Relaxed structures: Cc Cu2SiSe3(010) on C2221 BaNb2O6(010)

2 cells of Cu2SiSe3(010) on 1 of BaNb2O6(010), with [101] along [100]; the film is strained by −0.4% and −4.7% in the plane and +2.6% along its normal. The learned potential PET-MAD placed the film on the substrate, for up to three pairs of terminations. DFT then relaxed up to 6 Å on each side of the interface, with the rest of the substrate held and the rest of the film rigid, and the same atoms of each slab alone.

The interface (12 Ba, 32 Cu, 24 Nb, 72 O, 48 Se and 16 Si atoms), relaxed in r2SCAN+rVV10:
204
Lattice="7.7481 0 0 0 10.291 0 0 0 56" pbc="T T F"
O 5.612 9.771 6.75
O 2.145 5.665 6.758
O 6.029 2.461 7.917
O 1.72 2.679 7.92
Ba 3.873 7.713 7.926
O 0.125 0.293 8.159
Nb 5.693 0.52 8.171
Nb 2.049 4.622 8.178
O 7.624 4.846 8.158
O 3.744 0.775 8.283
O 4.002 4.357 8.3
Ba 0.001 7.717 8.619
Nb 1.81 0.953 8.675
Nb 5.935 4.185 8.676
O 5.578 6.231 9.322
O 2.163 6.31 9.311
O 5.583 9.124 9.308
O 2.17 9.202 9.323
O 5.97 1.124 10.434
O 1.778 4.018 10.439
O 1.719 1.225 10.495
O 6.029 3.915 10.495
O 7.736 6.285 11.016
O 0.013 9.147 11.019
Nb 2.041 5.707 11.192
Nb 5.865 6.056 11.242
Nb 1.888 9.38 11.244
Nb 5.713 9.727 11.189
O 3.888 5.453 11.49
O 3.862 9.976 11.489
Ba 3.875 2.573 11.583
O 2.237 7.697 11.984
O 5.515 7.737 11.985
Ba 0.002 2.572 12.072
O 1.502 0 12.959
O 6.291 0 12.959
O 1.457 5.146 12.959
O 6.247 5.146 12.959
Ba 0 7.718 13.844
O 2.228 2.57 13.928
O 5.52 2.576 13.928
O 3.87 0.347 14.417
O 3.878 4.798 14.417
Ba 3.874 7.718 14.526
Nb 5.663 0.748 14.652
Nb 1.812 0.793 14.708
Nb 2.086 4.397 14.652
Nb 5.936 4.353 14.708
O 0.008 1.198 14.914
O 7.74 3.948 14.914
O 1.688 6.265 15.416
O 6.064 6.263 15.445
O 1.685 9.174 15.445
O 6.06 9.172 15.416
O 2.186 1.119 16.62
O 5.559 1.117 16.591
O 2.19 4.028 16.591
O 5.562 4.026 16.62
O 3.866 6.343 17.122
O 3.882 9.093 17.122
Nb 2.062 5.938 17.328
Nb 5.686 9.498 17.328
Nb 5.96 5.894 17.384
Nb 1.788 9.543 17.384
Ba 0 2.573 17.51
O 0.004 5.493 17.619
O 7.744 9.944 17.619
O 1.646 7.715 18.108
O 6.102 7.721 18.108
Ba 3.874 2.573 18.192
O 2.417 0 19.077
O 5.376 0 19.077
O 2.373 5.146 19.077
O 5.331 5.146 19.077
O 6.119 2.538 20.034
Ba 3.875 7.697 19.962
O 1.641 2.603 20.08
O 0.017 4.8 20.535
Ba 7.74 7.744 20.486
O 0.001 0.349 20.561
Nb 1.806 0.85 20.747
Nb 5.978 4.29 20.724
Nb 5.701 0.644 20.856
Nb 2.064 4.503 20.886
O 3.889 1.153 21.005
O 3.876 4.011 21.019
O 5.631 6.31 21.515
O 2.139 9.084 21.513
O 5.61 9.172 21.589
O 2.084 6.247 21.668
O 1.765 1.109 22.683
O 6.055 4 22.658
O 6.007 1.11 22.797
O 1.735 3.997 22.814
Nb 5.701 5.945 23.337
Nb 1.976 9.397 23.334
Ba 3.874 2.577 23.43
O 0.11 9.47 23.538
Nb 5.747 9.641 23.724
O 3.989 5.416 23.792
Nb 1.835 5.774 23.786
O 7.682 5.837 23.793
O 3.827 9.987 23.832
O 5.663 7.757 23.875
O 2.229 7.632 23.951
Ba 7.727 2.501 24.062
O 1.988 5.077 25.547
O 6.105 10.271 25.498
Se 4.166 2.981 26.644
Se 0.31 8.085 26.61
Se 4.352 7.998 26.784
Si 6.182 9.34 26.91
Si 2.277 4.269 26.966
Se 0.526 2.818 27.085
Cu 6.165 3.814 27.533
Cu 2.304 8.913 27.517
Cu 4.391 1.869 28.735
Cu 0.528 7.053 28.715
Se 6.189 0.35 28.781
Se 2.364 5.552 28.815
Cu 4.306 6.924 28.885
Se 2.455 0.423 29.032
Se 6.307 5.63 29.028
Cu 0.412 1.587 29.128
Cu 2.474 4.339 30.844
Cu 6.35 9.486 30.841
Se 4.386 2.946 30.875
Si 6.14 4.351 30.867
Se 0.513 8.09 30.885
Si 2.285 9.469 30.884
Se 0.406 3.081 30.99
Se 4.285 8.203 30.966
Se 2.339 0.506 32.832
Se 6.213 5.652 32.832
Se 6.325 0.381 32.923
Si 0.334 1.754 32.926
Se 2.451 5.526 32.923
Si 4.208 6.9 32.926
Cu 4.405 1.774 32.951
Cu 0.531 6.92 32.951
Se 0.463 2.981 34.801
Cu 6.279 4.32 34.822
Se 4.337 8.127 34.801
Cu 2.405 9.466 34.822
Se 4.337 2.982 34.998
Cu 2.402 4.321 34.979
Se 0.463 8.128 34.998
Cu 6.276 9.467 34.979
Se 2.447 0.378 36.878
Cu 0.531 1.776 36.85
Si 4.204 1.752 36.873
Se 6.321 5.524 36.878
Si 0.33 6.897 36.873
Cu 4.405 6.922 36.85
Se 6.215 0.51 36.966
Se 2.341 5.656 36.966
Se 4.277 3.079 38.825
Se 0.402 8.225 38.825
Se 0.514 2.954 38.915
Si 2.271 4.327 38.919
Cu 6.342 4.347 38.944
Se 4.388 8.099 38.915
Cu 2.468 9.492 38.944
Si 6.145 9.473 38.919
Se 6.274 0.409 40.794
Cu 4.342 1.747 40.815
Se 2.4 5.554 40.794
Cu 0.468 6.893 40.815
Se 2.4 0.41 40.991
Cu 0.465 1.748 40.972
Se 6.274 5.555 40.991
Cu 4.339 6.894 40.972
Cu 2.468 4.349 42.843
Cu 6.342 9.495 42.843
Se 4.384 2.951 42.871
Si 6.141 4.325 42.865
Se 0.51 8.096 42.871
Si 2.267 9.47 42.865
Se 0.404 3.083 42.959
Se 4.278 8.229 42.959
Se 2.34 0.489 44.831
Se 6.215 5.635 44.831
Se 6.341 0.373 44.913
Si 0.349 1.765 44.914
Cu 4.418 1.777 44.92
Se 2.466 5.519 44.913
Cu 0.543 6.923 44.92
Si 4.223 6.91 44.914
Se 0.466 3.003 46.768
Se 4.34 8.148 46.768
Se 4.28 2.967 46.969
Cu 6.229 4.378 46.959
Se 0.406 8.112 46.969
Cu 2.355 9.524 46.959
Cu 2.357 4.511 47.111
Cu 6.231 9.656 47.111
Cu 0.496 1.091 48.15
Cu 4.371 6.236 48.15
Si 4.397 1.194 48.328
Si 0.523 6.34 48.328
Se 2.526 0.308 49.117
Se 6.4 5.454 49.117
Se 6.25 0.416 49.263
Se 2.376 5.561 49.263

The strained slab of Cc Cu2SiSe3(010) alone (32 Cu, 48 Se and 16 Si atoms), relaxed in r2SCAN+rVV10:
96
Lattice="7.7481 0 0 0 10.291 0 0 0 35.84" pbc="T T F"
Se 0.67 8.121 6.542
Se 0.253 2.99 6.586
Se 4.022 2.852 6.661
Se 4.67 7.966 6.772
Si 2.142 3.642 7.584
Cu 5.991 3.725 7.612
Cu 2.654 8.825 7.635
Si 6.576 8.796 7.617
Cu 0.725 1.813 8.585
Cu 0.276 7.06 8.64
Se 6.482 0.4 8.849
Cu 4.555 1.814 8.76
Se 2.186 5.51 8.858
Cu 4.144 6.875 8.859
Se 2.578 0.402 9.075
Se 6.172 5.563 9.079
Se 4.404 2.911 10.909
Cu 2.483 4.32 10.894
Si 6.167 4.293 10.938
Se 0.523 8.045 10.906
Si 2.277 9.443 10.931
Cu 6.34 9.471 10.893
Se 0.413 3.022 10.995
Se 4.28 8.179 10.977
Se 2.353 0.477 12.871
Se 6.227 5.623 12.871
Se 6.338 0.351 12.962
Si 0.347 1.725 12.965
Cu 4.418 1.745 12.99
Se 2.464 5.497 12.962
Cu 0.544 6.89 12.99
Si 4.221 6.871 12.965
Se 0.476 2.952 14.841
Se 4.35 8.098 14.841
Cu 6.292 4.291 14.861
Cu 2.418 9.436 14.861
Se 4.35 2.953 15.037
Cu 2.415 4.292 15.018
Se 0.476 8.099 15.037
Cu 6.289 9.437 15.018
Se 2.46 0.349 16.917
Cu 0.544 1.747 16.889
Si 4.217 1.723 16.912
Se 6.334 5.494 16.917
Si 0.343 6.868 16.912
Cu 4.418 6.893 16.889
Se 6.228 0.481 17.005
Se 2.354 5.627 17.005
Se 4.29 3.05 18.864
Se 0.416 8.196 18.864
Se 0.527 2.924 18.955
Si 2.284 4.298 18.958
Cu 6.355 4.318 18.983
Se 4.401 8.07 18.955
Si 6.158 9.443 18.958
Cu 2.481 9.463 18.983
Se 6.287 0.379 20.833
Se 2.413 5.525 20.833
Cu 4.355 1.718 20.854
Cu 0.481 6.864 20.854
Se 2.413 0.38 21.03
Cu 0.478 1.719 21.011
Se 6.287 5.526 21.03
Cu 4.352 6.865 21.011
Se 4.397 2.922 22.91
Cu 2.481 4.32 22.882
Si 6.154 4.295 22.905
Se 0.523 8.067 22.91
Si 2.28 9.441 22.905
Cu 6.355 9.465 22.882
Se 0.417 3.054 22.998
Se 4.291 8.199 22.998
Se 2.354 0.46 24.87
Se 6.228 5.606 24.87
Se 6.354 0.344 24.952
Si 0.362 1.735 24.953
Cu 4.431 1.748 24.96
Se 2.48 5.49 24.952
Cu 0.557 6.894 24.96
Si 4.237 6.881 24.953
Se 0.479 2.974 26.807
Se 4.353 8.119 26.807
Se 4.293 2.938 27.009
Cu 6.243 4.349 26.998
Se 0.419 8.083 27.009
Cu 2.369 9.494 26.998
Cu 2.371 4.481 27.15
Cu 6.245 9.627 27.15
Cu 0.51 1.062 28.189
Cu 4.384 6.207 28.189
Si 4.41 1.165 28.367
Si 0.536 6.31 28.367
Se 2.539 0.279 29.156
Se 6.413 5.424 29.156
Se 6.263 0.386 29.302
Se 2.389 5.532 29.302
